Relaxed surfaces of WReSi2 (P-6m2)

Miller indices refer to the conventional cell with roughly a = 3.1 Å, c = 6.7 Å. A slab's termination, or an adsorbate's site, needn't be the most stable one. Unless it was free, the lattice is the bulk crystal's, which may come from another functional.

A (10-12) slab (7 Re, 14 Si and 7 W atoms), relaxed in r2SCAN with the first 12 atoms held:
28
Lattice="3.144 0 0 0 8.6816 0 0 0 27.8366" pbc="T T F"
Si 1.572 8.621 11.611
Si 0 4.33 11.651
W 0 1.85 11.984
Re 1.572 6.191 11.984
Si 0 6.913 13.732
Si 1.572 2.622 13.771
W 1.572 0.142 14.105
Re 0 4.483 14.105
Si 0 0.914 15.892
Si 1.572 5.205 15.852
Re 1.572 2.775 16.226
W 0 7.116 16.226
Si 1.572 3.076 7.28
Si 0 7.489 7.337
Re 1.572 0.654 7.89
W 0 4.975 7.871
Si 0 1.618 9.44
Si 1.572 6.028 9.462
W 1.572 3.545 9.876
Re 0 7.876 9.878
Si 0 3.805 17.756
Si 1.572 8.203 17.862
Re 0 1.38 18.345
W 1.572 5.775 18.787
W 0 4.171 20.082
Re 1.572 8.268 20.19
Si 1.572 2.059 20.274
Si 0 6.545 20.844

A (20-23) slab (18 Re, 36 Si and 18 W atoms), relaxed in r2SCAN with the first 30 atoms held:
72
Lattice="6.288 0 0 1.572 15.7983 0 0 0 24.7586" pbc="T T F"
Si 3.144 13.987 10.316
Si 6.288 13.987 10.316
Re 3.144 0.078 10.397
Re 6.288 0.078 10.397
Si 1.572 9.632 10.866
Si 4.716 9.632 10.866
W 3.144 11.575 10.979
W 6.288 11.575 10.979
Si 3.144 5.384 11.481
Si 6.288 5.384 11.481
Re 1.572 7.273 11.562
Re 4.716 7.273 11.562
Si 1.572 1.029 12.031
Si 4.716 1.029 12.031
W 3.144 2.972 12.145
W 6.288 2.972 12.145
Si 1.572 12.58 12.647
Si 4.716 12.58 12.647
Re 3.144 14.469 12.727
Re 6.288 14.469 12.727
Si 3.144 8.224 13.197
Si 6.288 8.224 13.197
W 1.572 10.167 13.31
W 4.716 10.167 13.31
Si 1.572 3.977 13.812
Si 4.716 3.977 13.812
Re 3.144 5.866 13.893
Re 6.288 5.866 13.893
Si 1.572 15.419 14.362
Si 4.716 15.419 14.362
Si 1.536 3.501 7.299
Si 4.697 3.503 7.301
W 3.099 5.392 7.759
W 6.244 5.402 7.77
Si 1.584 15.143 7.939
Si 4.731 15.144 7.942
Re 1.576 1.231 8.239
Re 4.726 1.235 8.24
Si 3.137 10.837 8.402
Si 6.289 10.837 8.41
W 1.571 12.767 8.83
W 4.716 12.764 8.829
Si 1.558 6.833 9
Si 4.686 6.831 9.002
Re 3.135 8.601 9.38
Re 6.28 8.592 9.378
Si 3.158 2.387 9.656
Si 6.304 2.387 9.66
W 4.746 4.349 9.813
W 1.604 4.353 9.808
W 4.679 1.524 14.55
W 1.509 1.554 14.474
Si 3.155 11.366 14.856
Si 6.304 11.148 14.997
Re 1.401 13.132 15
Re 4.915 13.13 14.999
W 6.296 8.661 15.602
W 3.162 8.855 15.635
Si 1.656 6.713 15.753
Si 4.639 6.697 15.778
Re 5.024 4.284 16.07
Re 1.22 4.352 16.071
Si 3.087 2.679 16.445
W 6.501 15.326 16.483
Si 6.148 2.012 16.564
W 1.894 0.472 16.677
Si 1.387 10.161 17.105
Si 4.982 10.216 17.082
Re 3.153 11.83 17.128
Re 6.358 12.265 17.18
Si 2.081 13.978 17.325
Si 4.501 13.971 17.338

A (10-11) slab (6 Re, 12 Si and 6 W atoms), relaxed in r2SCAN with the first 8 atoms held:
24
Lattice="3.144 0 0 1.572 7.289 0 0 0 28.8536" pbc="T T F"
W 1.572 5.255 12.421
Si 3.144 3.318 12.62
Re 3.144 1.102 13.684
Si 3.144 6.513 13.907
W 3.144 4.238 14.947
Si 1.572 2.301 15.146
Re 1.572 0.085 16.21
Si 1.572 5.496 16.432
Si 3.144 5.087 7.454
W 1.572 7.027 7.658
Si 1.572 1.285 8.717
Re 3.144 3.079 8.796
W 3.144 6.261 9.849
Si 1.572 4.306 10.119
Re 1.572 2.098 11.162
Si 3.144 0.244 11.371
W 1.572 3.2 17.466
Si 3.144 1.272 17.686
Re 1.572 6.385 18.729
Si 3.144 4.496 18.893
W 3.144 2.203 19.96
Si 1.572 0.282 20.406
Re 3.144 5.31 21.072
Si 1.572 3.592 21.388

A (11-23) slab (16 Re, 32 Si and 16 W atoms), relaxed in r2SCAN:
64
Lattice="5.4456 0 0 0 16.4872 0 0 0 25.0548" pbc="T T F"
Si 4.012 13.601 7.769
W 0.498 15.242 7.806
Si 1.544 1.21 8.15
Si 1.231 5.106 8.169
Re 2.787 3.296 8.251
Re 5.438 11.852 8.295
Si 4.515 9.561 8.387
Si 4.35 5.112 8.508
W 0.117 7.271 8.849
W 2.838 15.49 8.85
Si 1.866 13.199 8.878
Si 4.716 0.597 9.083
Re 5.368 2.916 9.207
Si 1.99 8.807 9.369
Re 2.78 11.027 9.471
W 2.688 6.421 9.918
W 0.102 14.674 10.133
Si 1.808 4.007 10.306
Si 4.572 12.317 10.394
Re 2.813 1.785 10.498
Re 0.063 10.063 10.669
Si 4.491 7.88 10.931
W 5.416 5.569 11.086
Si 1.94 16.095 11.077
W 2.741 13.765 11.332
Si 4.56 3.215 11.448
Si 1.83 11.474 11.63
Re 0.017 0.965 11.721
Re 2.716 9.236 11.86
Si 1.804 6.961 12.187
W 2.761 4.643 12.441
Si 4.532 15.269 12.377
W 0.038 12.893 12.613
Si 1.809 2.267 12.678
Si 4.527 10.575 12.868
Re 5.439 8.301 13.195
Re 2.74 0.084 13.334
Si 4.553 6.062 13.425
Si 1.837 14.322 13.607
W 0.018 3.771 13.723
Si 4.662 1.441 13.978
W 2.694 11.967 13.968
Si 1.768 9.656 14.123
Re 2.785 7.473 14.386
Re 0.09 15.751 14.556
Si 1.849 5.219 14.661
Si 4.531 13.529 14.749
W 2.825 2.862 14.922
W 5.411 11.115 15.136
Re 0.057 6.51 15.583
Si 4.713 8.729 15.686
Re 2.646 14.62 15.848
Si 1.993 0.453 15.971
W 0.115 2.046 16.205
Si 4.589 4.337 16.177
W 2.84 10.265 16.206
Si 1.627 12.424 16.546
Si 1.792 7.975 16.668
Re 2.715 5.684 16.759
Re 0.064 14.241 16.804
Si 3.954 12.431 16.886
Si 4.267 16.326 16.905
W 3.221 2.294 17.248
Si 1.289 3.935 17.286

A (10-10) slab (6 Re, 12 Si and 6 W atoms), relaxed in r2SCAN with the first 8 atoms held:
24
Lattice="3.144 0 0 0 6.7614 0 0 0 29.2616" pbc="T T F"
W 0 0 12.816
Re 0 3.381 12.816
Si 1.572 1.722 13.723
Si 1.572 5.039 13.723
W 1.572 0 15.538
Re 1.572 3.381 15.538
Si 0 1.722 16.446
Si 0 5.039 16.446
W 0 0 7.622
Re 0 3.381 7.607
Si 1.572 1.729 8.181
Si 1.572 5.033 8.181
W 1.572 0 10.065
Re 1.572 3.381 10.08
Si 0 1.733 10.996
Si 0 5.028 10.996
W 0 0 18.269
Re 0 3.381 18.254
Si 1.572 1.707 19.151
Si 1.572 5.054 19.151
Re 1.572 3.381 20.915
W 1.572 0 20.996
Si 0 1.753 21.853
Si 0 5.008 21.853

A (11-24) slab (9 Re, 18 Si and 9 W atoms), relaxed in r2SCAN:
36
Lattice="5.4456 0 0 0 9.2334 0 0 0 23.9923" pbc="T T F"
Si 1.637 3.33 7.416
Si 1.756 8.125 7.412
Re 2.795 1.134 7.663
W 2.932 5.57 7.725
Si 4.645 2.658 8.126
Si 4.685 7.315 8.218
Re 5.319 0.342 8.588
W 5.414 4.937 8.587
Si 1.743 1.437 9.699
W 2.748 3.826 9.735
Re 2.783 8.396 9.723
Si 1.789 6.187 9.753
Si 4.528 0.473 10.84
W 5.402 2.801 10.808
Re 5.407 7.423 10.794
Si 4.557 5.135 10.899
Si 1.76 8.624 11.939
W 2.704 1.74 11.996
Re 2.734 6.356 11.996
Si 1.76 4.088 12.054
Si 4.557 7.577 13.093
W 5.402 0.678 13.184
Si 4.528 3.006 13.153
Re 5.407 5.29 13.199
Si 1.789 6.526 14.239
Si 1.743 2.042 14.293
Re 2.783 4.317 14.269
W 2.748 8.886 14.257
Re 5.319 3.137 15.404
W 5.414 7.776 15.405
Si 4.685 5.398 15.774
Si 4.645 0.821 15.866
Re 2.795 2.345 16.329
W 2.932 7.142 16.267
Si 1.637 0.149 16.576
Si 1.756 4.588 16.58

A (11-20) slab (14 Re, 28 Si and 14 W atoms), relaxed in r2SCAN:
56
Lattice="8.6816 0 0 1.8501 8.4822 0 0 0 24.172" pbc="T T F"
Si 8.506 2.985 7.146
Si 4.532 1.928 7.322
Si 1.559 6.408 7.327
Si 4.387 8.198 7.412
Re 2.144 2.058 7.669
Re 8.085 5.388 7.675
W 5.97 3.932 7.754
W 0.111 0.344 7.895
Si 8.389 7.754 8.503
Si 3.553 3.871 8.628
W 6.689 1.79 8.829
Si 6.105 6.24 8.81
W 3.575 6.436 8.949
Re 1.216 4.418 9.012
Re 4.26 0.148 9.051
Si 9.115 2.187 9.497
Si 7.687 3.994 10.137
W 5.261 4.312 10.45
W 8.682 0.026 10.535
Re 2.59 2.22 10.533
Re 7.92 6.42 10.515
Si 4.975 1.826 10.644
Si 1.715 6.099 10.609
Si 4.299 8.212 10.606
W 7.019 2.208 11.966
Re 9.579 4.283 11.964
Si 6.052 6.073 11.999
Si 0.786 1.831 12.148
Si 3.332 3.948 12.064
Si 8.598 8.19 12.084
Re 4.313 0.042 12.184
W 3.603 6.449 12.182
Si 5.13 1.858 13.539
Si 7.715 3.971 13.542
Si 1.56 6.067 13.504
Re 2.655 2.179 13.633
W 5.266 4.267 13.613
Re 7.856 6.461 13.615
W 8.677 0.071 13.698
Si 4.272 8.235 14.011
Si 5.7 6.428 14.65
Re 4.632 0.177 15.136
Re 9.526 4.389 15.097
W 6.991 2.195 15.199
Si 0.839 1.999 15.338
W 3.273 6.031 15.319
Si 8.819 8.112 15.52
Si 3.123 3.513 15.645
W 5.377 4.585 16.252
W 2.554 8.173 16.394
Re 2.82 1.147 16.473
Re 7.409 6.299 16.479
Si 7.803 3.957 16.736
Si 4.975 2.166 16.821
Si 9.798 6.169 16.826
Si 5.09 7.227 17.002

A (20-21) slab (16 Re, 32 Si and 16 W atoms), relaxed in r2SCAN with the first 24 atoms held:
64
Lattice="6.288 0 0 1.572 13.7941 0 0 0 25.4169" pbc="T T F"
Re 1.572 9.405 10.811
Re 4.716 9.405 10.811
Si 3.144 7.6 11.374
Si 6.288 7.6 11.374
W 1.572 12.719 11.479
W 4.716 12.719 11.479
Si 3.144 10.852 12.029
Si 6.288 10.852 12.029
Re 3.144 2.239 12.146
Re 6.288 2.239 12.146
Si 1.572 0.434 12.708
Si 4.716 0.434 12.708
W 3.144 5.553 12.813
W 6.288 5.553 12.813
Si 1.572 3.686 13.363
Si 4.716 3.686 13.363
Re 3.144 8.868 13.481
Re 6.288 8.868 13.481
Si 1.572 7.062 14.043
Si 4.716 7.062 14.043
W 3.144 12.182 14.148
W 6.288 12.182 14.148
Si 1.572 10.314 14.698
Si 4.716 10.314 14.698
Si 2.277 8.258 7.174
W 3.277 6.095 7.846
Si 6.387 1.279 7.874
Si 1.413 4.47 7.865
Si 5.17 4.526 7.945
W 6.654 6.786 8.011
Si 4.478 8.168 8.499
Re 6.703 9.319 8.54
Re 3.022 10.102 8.515
W 3.16 13.11 8.928
W 6.295 13.479 8.95
Si 5.009 11.348 9.159
Si 1.321 11.507 9.301
Re 4.804 2.655 9.562
Re 1.527 2.76 9.573
Si 3.056 0.991 10.03
W 1.531 6.027 10.12
W 4.655 6.109 10.097
Si 0.133 0.924 10.188
Si 3.196 4.18 10.655
Si 6.246 4.203 10.714
Re 1.576 1.728 14.798
Re 4.721 1.736 14.806
Si 1.574 13.71 15.318
Si 4.719 13.709 15.325
W 1.58 5.016 15.482
W 4.716 4.991 15.49
Re 1.611 8.336 16.094
Re 4.683 8.339 16.096
Si 3.136 3.13 16.273
Si 6.31 3.136 16.28
Si 6.285 6.574 16.604
Si 3.153 6.521 16.687
W 1.639 11.671 16.77
W 4.654 11.66 16.773
Si 6.293 9.892 17.127
Re 0.385 1.022 17.335
Re 2.756 1.029 17.337
Si 3.142 9.813 17.419
Si 6.284 13.373 17.822

A (11-22) slab (8 Re, 16 Si and 8 W atoms), relaxed in r2SCAN with the first 12 atoms held:
32
Lattice="5.4456 0 0 0 7.4566 0 0 0 25.4441" pbc="T T F"
Re 2.723 1.077 10.947
W 0 4.805 10.947
Si 4.538 2.581 11.646
Si 1.815 6.367 11.673
Re 0 0.414 12.372
W 2.723 4.142 12.372
Si 1.815 1.918 13.072
Si 4.538 5.704 13.098
W 0 3.48 13.798
Re 2.723 7.208 13.798
Si 4.538 1.255 14.497
Si 1.815 5.041 14.524
Si 1.46 4.113 7.488
Si 4.179 0.475 7.614
Re 2.816 2.333 8.281
W 0.132 6.018 8.274
Si 4.624 3.825 8.634
Si 1.884 0.201 8.713
W 2.739 5.412 9.511
Re 0.021 1.684 9.579
Si 1.806 3.226 10.237
Si 4.507 7.012 10.256
Re 5.424 6.546 15.171
W 2.729 2.783 15.252
Si 1.713 0.552 15.937
Si 4.488 4.407 15.936
W 0.121 2.302 16.638
Re 2.722 5.914 16.619
W 3.264 1.545 17.477
Re 0.535 5.218 17.561
Si 4.873 7.255 17.782
Si 2.147 3.575 17.971

A (11-21) slab (14 Re, 28 Si and 14 W atoms), relaxed in r2SCAN with the first 22 atoms held:
56
Lattice="7.4566 0 0 3.4796 10.1391 0 0 0 25.4582" pbc="T T F"
Si 2.581 4.912 10.808
Si 8.049 9.982 10.808
W 5.468 2.145 11.198
W 3.48 7.214 11.198
Si 7.692 1.067 11.588
Si 5.704 6.137 11.588
Re 8.534 3.347 11.964
Re 6.545 8.417 11.964
Si 3.244 2.247 12.339
Si 8.712 7.317 12.339
W 4.142 4.55 12.729
W 9.611 9.619 12.729
Si 6.367 3.472 13.119
Si 4.378 8.542 13.119
Re 1.74 0.682 13.495
Re 7.208 5.752 13.495
Si 1.918 4.652 13.87
Si 7.386 9.722 13.87
W 4.805 1.885 14.26
W 2.817 6.954 14.26
Si 7.03 0.807 14.65
Si 5.041 5.877 14.65
Si 9.373 9.299 7.37
Re 3.632 0.652 7.766
Si 2.766 5.344 7.922
Si 1.253 1.177 8.131
W 3.945 7.449 8.134
W 6.278 1.738 8.487
Si 6.233 6.612 8.606
Re 1.738 3.497 9.014
Re 7.311 8.754 8.971
Si 9.274 7.399 9.141
Si 3.914 2.512 9.228
W 4.774 4.877 9.632
W 10.303 9.818 9.71
Si 6.996 3.714 9.953
Si 5.071 8.735 9.978
Re 2.412 0.936 10.443
Re 7.851 5.968 10.461
Re 7.918 3.065 15.026
Re 5.876 8.144 15.01
Si 8.025 7.078 15.414
Si 2.639 1.931 15.579
W 3.391 4.372 15.849
W 8.981 9.359 15.802
Si 5.724 3.363 16.078
Si 3.769 8.194 16.376
Re 0.954 0.401 16.48
Re 6.639 5.467 16.471
Si 6.616 9.581 16.868
W 2.277 6.321 17.047
W 4.716 1.349 17.082
Si 8.582 4.127 17.336
Re 7.108 2.184 17.64
Si 4.646 6.077 17.633
Si 10.103 9.944 18.173

A (20-21) slab (32 Re, 64 Si and 32 W atoms), relaxed in r2SCAN with the first 48 atoms held:
128
Lattice="12.5761 0 0 1.572 13.7941 0 0 0 25.3119" pbc="T T F"
Re 1.572 2.777 10.707
Re 4.716 2.777 10.707
Re 7.86 2.777 10.707
Re 11.004 2.777 10.707
Si 3.144 0.972 11.269
Si 6.288 0.972 11.269
Si 9.432 0.972 11.269
Si 12.576 0.972 11.269
W 1.572 6.091 11.374
W 4.716 6.091 11.374
W 7.86 6.091 11.374
W 11.004 6.091 11.374
Si 3.144 4.224 11.924
Si 6.288 4.224 11.924
Si 9.432 4.224 11.924
Si 12.576 4.224 11.924
Re 1.572 9.405 12.041
Re 4.716 9.405 12.041
Re 7.86 9.405 12.041
Re 11.004 9.405 12.041
Si 3.144 7.6 12.603
Si 6.288 7.6 12.603
Si 9.432 7.6 12.603
Si 12.576 7.6 12.603
W 1.572 12.719 12.708
W 4.716 12.719 12.708
W 7.86 12.719 12.708
W 11.004 12.719 12.708
Si 3.144 10.852 13.258
Si 6.288 10.852 13.258
Si 9.432 10.852 13.258
Si 12.576 10.852 13.258
Re 3.144 2.239 13.376
Re 6.288 2.239 13.376
Re 9.432 2.239 13.376
Re 12.576 2.239 13.376
Si 1.572 0.434 13.938
Si 4.716 0.434 13.938
Si 7.86 0.434 13.938
Si 11.004 0.434 13.938
W 3.144 5.553 14.043
W 6.288 5.553 14.043
W 9.432 5.553 14.043
W 12.576 5.553 14.043
Si 1.572 3.686 14.593
Si 4.716 3.686 14.593
Si 7.86 3.686 14.593
Si 11.004 3.686 14.593
Si 1.517 0.029 7.244
Si 7.805 0.029 7.244
Si 4.773 0.028 7.369
Si 11.061 0.028 7.369
W 1.6 12.06 8.137
W 4.675 12.061 8.144
W 7.888 12.06 8.137
W 10.963 12.061 8.144
Si 1.885 3.264 8.185
Si 4.393 3.262 8.19
Si 8.173 3.264 8.185
Si 10.681 3.262 8.19
Si 6.274 10.14 8.304
Si 12.562 10.14 8.304
Re 3.12 1.228 8.635
Re 9.408 1.228 8.635
Si 3.14 10.123 8.611
Si 9.428 10.123 8.611
Re 6.3 1.442 8.721
Re 12.588 1.442 8.721
Si 1.241 6.796 8.864
Si 5.045 6.796 8.867
Si 7.529 6.796 8.864
Si 11.333 6.796 8.867
W 6.285 4.558 9.225
W 12.573 4.558 9.225
W 3.144 5.192 9.319
W 9.432 5.192 9.319
Re 3.141 8.043 9.989
Re 9.429 8.043 9.989
W 3.133 13.262 10.025
W 9.421 13.262 10.025
Re 6.289 8.5 10.057
Re 12.577 8.5 10.057
W 6.305 13.283 10.06
W 12.593 13.283 10.06
Si 1.314 11.144 10.423
Si 7.602 11.144 10.423
Si 4.973 11.159 10.423
Si 11.261 11.159 10.423
Re 3.145 8.901 14.713
Re 6.287 8.906 14.704
Re 9.433 8.901 14.713
Re 12.575 8.906 14.704
Si 1.576 7.066 15.22
Si 4.713 7.064 15.221
Si 7.864 7.066 15.22
Si 11.001 7.064 15.221
W 3.142 12.214 15.353
W 6.288 12.202 15.358
W 9.43 12.214 15.353
W 12.576 12.202 15.358
Re 1.561 1.712 15.988
Re 4.725 1.716 15.989
Re 7.849 1.712 15.988
Re 11.013 1.716 15.989
Si 1.574 10.374 16.145
Si 4.712 10.377 16.145
Si 7.862 10.374 16.145
Si 11 10.377 16.145
Si 4.717 13.727 16.529
Si 11.005 13.727 16.529
Si 1.569 13.715 16.56
Si 7.857 13.715 16.56
W 1.57 4.966 16.691
W 4.718 4.966 16.691
W 7.858 4.966 16.691
W 11.006 4.966 16.691
Si 3.143 3.111 17.222
Si 9.431 3.111 17.222
Re 1.722 8.273 17.187
Re 4.566 8.274 17.187
Re 8.01 8.273 17.187
Re 10.854 8.274 17.187
Si 6.288 3.13 17.267
Si 12.576 3.13 17.267
Si 6.287 6.735 17.672
Si 12.575 6.735 17.672
Si 3.144 6.524 17.959
Si 9.432 6.524 17.959
